Relaxed surfaces of WTa2C3 (Immm)

Miller indices refer to the conventional cell with roughly a = 3.1 Å, b = 9.4 Å, c = 4.4 Å. A slab's termination, or an adsorbate's site, needn't be the most stable one. Unless it was free, the lattice is the bulk crystal's, which may come from another functional.

A (130) slab (15 C, 10 Ta and 5 W atoms), relaxed in r2SCAN with the first 6 atoms held:
30
Lattice="4.4343 0 0 -2.2171 6.6377 0 0 0 23.7796" pbc="T T F"
C 0 0.006 11.892
Ta 0 2.232 11.904
C 2.217 2.215 11.888
C 0 4.43 11.89
W 2.217 4.43 11.89
Ta 0 6.628 11.875
C 0 0.014 7.308
C 2.217 2.214 7.403
C 0 4.383 7.412
Ta 2.217 4.425 7.586
Ta 0 6.627 7.584
W 0 2.18 7.651
W 0 0.002 9.68
C 0 2.227 9.684
Ta 2.217 2.153 9.682
C 2.217 4.406 9.667
Ta 0 4.477 9.705
C 0 6.632 9.672
Ta 0 0.069 14.097
C 0 2.228 14.107
W 2.217 2.22 14.1
Ta 0 4.382 14.074
C 2.217 4.453 14.112
C 0 6.632 14.096
W 2.217 0.041 16.129
Ta 0 2.232 16.195
Ta 2.217 4.434 16.194
C 0 0.008 16.377
C 0 4.476 16.367
C 2.217 2.208 16.471

A (001) slab (15 C, 10 Ta and 5 W atoms), relaxed in r2SCAN:
30
Lattice="3.1259 0 0 0 9.3966 0 0 0 23.7686" pbc="T T F"
C 1.563 1.534 7.355
C 1.563 4.698 7.372
C 1.563 7.863 7.355
Ta 0 3.111 7.567
Ta 0 6.286 7.567
W 0 0 7.668
C 0 0 9.721
Ta 1.563 1.546 9.687
C 0 3.135 9.652
W 1.563 4.698 9.653
C 0 6.262 9.652
Ta 1.563 7.851 9.687
W 0 0 11.884
C 1.563 1.583 11.884
Ta 0 3.177 11.884
C 1.563 4.698 11.884
Ta 0 6.219 11.884
C 1.563 7.814 11.884
C 0 0 14.048
Ta 1.563 1.546 14.082
C 0 3.135 14.117
W 1.563 4.698 14.116
C 0 6.262 14.117
Ta 1.563 7.851 14.082
W 0 0 16.1
Ta 0 3.111 16.201
Ta 0 6.286 16.201
C 1.563 1.534 16.414
C 1.563 4.698 16.397
C 1.563 7.863 16.414
